Relaxed crystal structures

(NH4)2NaGaF6 (Fm-3m), relaxed in r2SCAN:
{"group": "Fm-3m", "cell": {"a": 8.467}, "sites": [["Na", "4a", 0, 0, 0], ["Ga", "4b", 0.5, 0.5, 0.5], ["N", "8c", 0.25, 0.25, 0.25], ["H", "32f", 0.3195, 0.3195, 0.3195], ["F", "24e", 0.2762, 0, 0]]}

NH4GaF4 (I-4c2), relaxed in r2SCAN:
{"group": "I-4c2", "cell": {"a": 5.214, "c": 12.785}, "sites": [["Ga", "4b", 0, 0, 0], ["N", "4c", 0, 0.5, 0.25], ["F", "8f", 0, 0, 0.1447], ["F", "8h", 0.1847, 0.6847, 0], ["H", "16i", -0.0019, 0.338, 0.2041]]}

GaBH4 (R3m), relaxed in r2SCAN:
{"group": "R3m", "cell": {"a": 4.662, "c": 10.215}, "sites": [["B", "3a", 0, 0, 0], ["Ga", "3a", 0, 0, 0.4666], ["H", "3a", 0, 0, 0.1201], ["H", "9b", -0.1438, 0.1438, -0.0407]]}

BaGaH5 (P21212), relaxed in r2SCAN:
{"group": "P2_12_12", "cell": {"a": 5.277, "b": 7.233, "c": 4.666}, "sites": [["Ba", "2a", 0, 0, 0.1895], ["Ga", "2b", 0, 0.5, 0.3194], ["H", "2b", 0, 0.5, 0.6635], ["H", "4c", 0.1577, 0.3434, 0.1487], ["H", "4c", 0.2198, 0.1425, 0.689]]}

SrGaH5 (P21), relaxed in r2SCAN:
{"group": "P2_1", "cell": {"a": 5.246, "b": 4.438, "c": 6.457, "beta": 101.57}, "sites": [["Sr", "2a", 0.7044, 0.75, 0.3127], ["Ga", "2a", 0.1798, 0.3771, 0.1738], ["H", "2a", 0.1112, 0.0728, -0.0042], ["H", "2a", 0.3655, 0.5348, 0.0192], ["H", "2a", 0.9608, 0.2407, 0.3186], ["H", "2a", 0.2087, 0.6888, 0.3353], ["H", "2a", 0.4436, 0.2242, 0.3394]]}

SrGaH5 (R32), relaxed in r2SCAN:
{"group": "R32", "cell": {"a": 4.496, "c": 13.165}, "sites": [["Sr", "3a", 0, 0, 0], ["Ga", "3b", 0, 0, 0.5], ["H", "6c", 0, 0, 0.3604], ["H", "9e", 0.3548, 0, 0.5]]}

KLiGaH5 (R3), relaxed in PBE:
{"group": "R3", "cell": {"a": 4.897, "c": 18.49}, "sites": [["K", "3a", 0, 0, 0.5175], ["Li", "3a", 0, 0, 0.3138], ["Ga", "3a", 0, 0, 0.0194], ["H", "3a", 0, 0, 0.2182], ["H", "3a", 0, 0, -0.0665], ["H", "9b", 0.2637, -0.0737, 0.0488]]}

BaGaH5 (R32), relaxed in PBE:
{"group": "R32", "cell": {"a": 4.728, "c": 13.816}, "sites": [["Ba", "3a", 0, 0, 0], ["Ga", "3b", 0, 0, 0.5], ["H", "6c", 0, 0, 0.3658], ["H", "9e", 0.3422, 0, 0.5]]}

BaGaH4F (R3), relaxed in r2SCAN:
{"group": "R3", "cell": {"a": 4.609, "c": 15.572}, "sites": [["Ba", "3a", 0, 0, 0.5], ["Ga", "3a", 0, 0, 0.0084], ["H", "3a", 0, 0, 0.1124], ["F", "3a", 0, 0, -0.172], ["H", "9b", 0.3171, -0.0246, -0.0172]]}

Ba2Ga2H9F (R3), relaxed in PBE:
{"group": "R3", "cell": {"a": 4.653, "c": 30.772}, "sites": [["Ba", "3a", 0, 0, 0.251], ["Ba", "3a", 0, 0, 0.748], ["Ga", "3a", 0, 0, -0.0007], ["Ga", "3a", 0, 0, 0.5058], ["H", "3a", 0, 0, 0.0536], ["H", "3a", 0, 0, -0.0812], ["H", "9b", -0.3245, 0.0223, -0.0106], ["H", "3a", 0, 0, 0.5595], ["F", "3a", 0, 0, 0.4142], ["H", "9b", -0.3193, 0.0229, 0.4933]]}

Ba2GaAlH9F (R3), relaxed in r2SCAN:
{"group": "R3", "cell": {"a": 4.754, "c": 27.481}, "sites": [["Ba", "3a", 0, 0, 0.2484], ["Ba", "3a", 0, 0, 0.7479], ["Ga", "3a", 0, 0, -0.0018], ["Al", "3a", 0, 0, 0.5004], ["H", "3a", 0, 0, 0.0642], ["H", "3a", 0, 0, -0.0683], ["H", "9b", -0.3374, 0.001, -0.0019], ["H", "3a", 0, 0, 0.5645], ["F", "3a", 0, 0, 0.4324], ["H", "9b", -0.3452, 0, 0.5]]}

Ba2Ga2H9F (R3), relaxed in r2SCAN:
{"group": "R3", "cell": {"a": 4.654, "c": 29.862}, "sites": [["Ba", "3a", 0, 0, 0.251], ["Ba", "3a", 0, 0, 0.7479], ["Ga", "3a", 0, 0, 0.0008], ["Ga", "3a", 0, 0, 0.5062], ["H", "3a", 0, 0, 0.0561], ["H", "3a", 0, 0, -0.0809], ["H", "9b", -0.3178, 0.0286, -0.0092], ["H", "3a", 0, 0, 0.561], ["F", "3a", 0, 0, 0.4141], ["H", "9b", -0.3121, 0.0302, 0.4937]]}

Ba2GaH6(BH4) (R3m), relaxed in PBE:
{"group": "R3m", "cell": {"a": 4.854, "c": 23.291}, "sites": [["Ba", "3a", 0, 0, 0], ["Ba", "3a", 0, 0, 0.4942], ["Ga", "3a", 0, 0, 0.2463], ["B", "3a", 0, 0, 0.7462], ["H", "3a", 0, 0, 0.1246], ["H", "3a", 0, 0, 0.3163], ["H", "3a", 0, 0, 0.6168], ["H", "3a", 0, 0, 0.7989], ["H", "9b", 0.1527, 0.8473, 0.8912], ["H", "9b", 0.1953, 0.8047, 0.3947]]}

Ba2ZnGaH9 (R3), relaxed in PBE:
{"group": "R3", "cell": {"a": 4.912, "c": 25.374}, "sites": [["Ba", "3a", 0, 0, 0.245], ["Ba", "3a", 0, 0, 0.7575], ["Ga", "3a", 0, 0, -0.0008], ["Zn", "3a", 0, 0, 0.5032], ["H", "3a", 0, 0, 0.0685], ["H", "3a", 0, 0, -0.0755], ["H", "9b", -0.3337, -0.0013, -0.0019], ["H", "3a", 0, 0, 0.5678], ["H", "9b", -0.174, 0.1831, 0.4808]]}
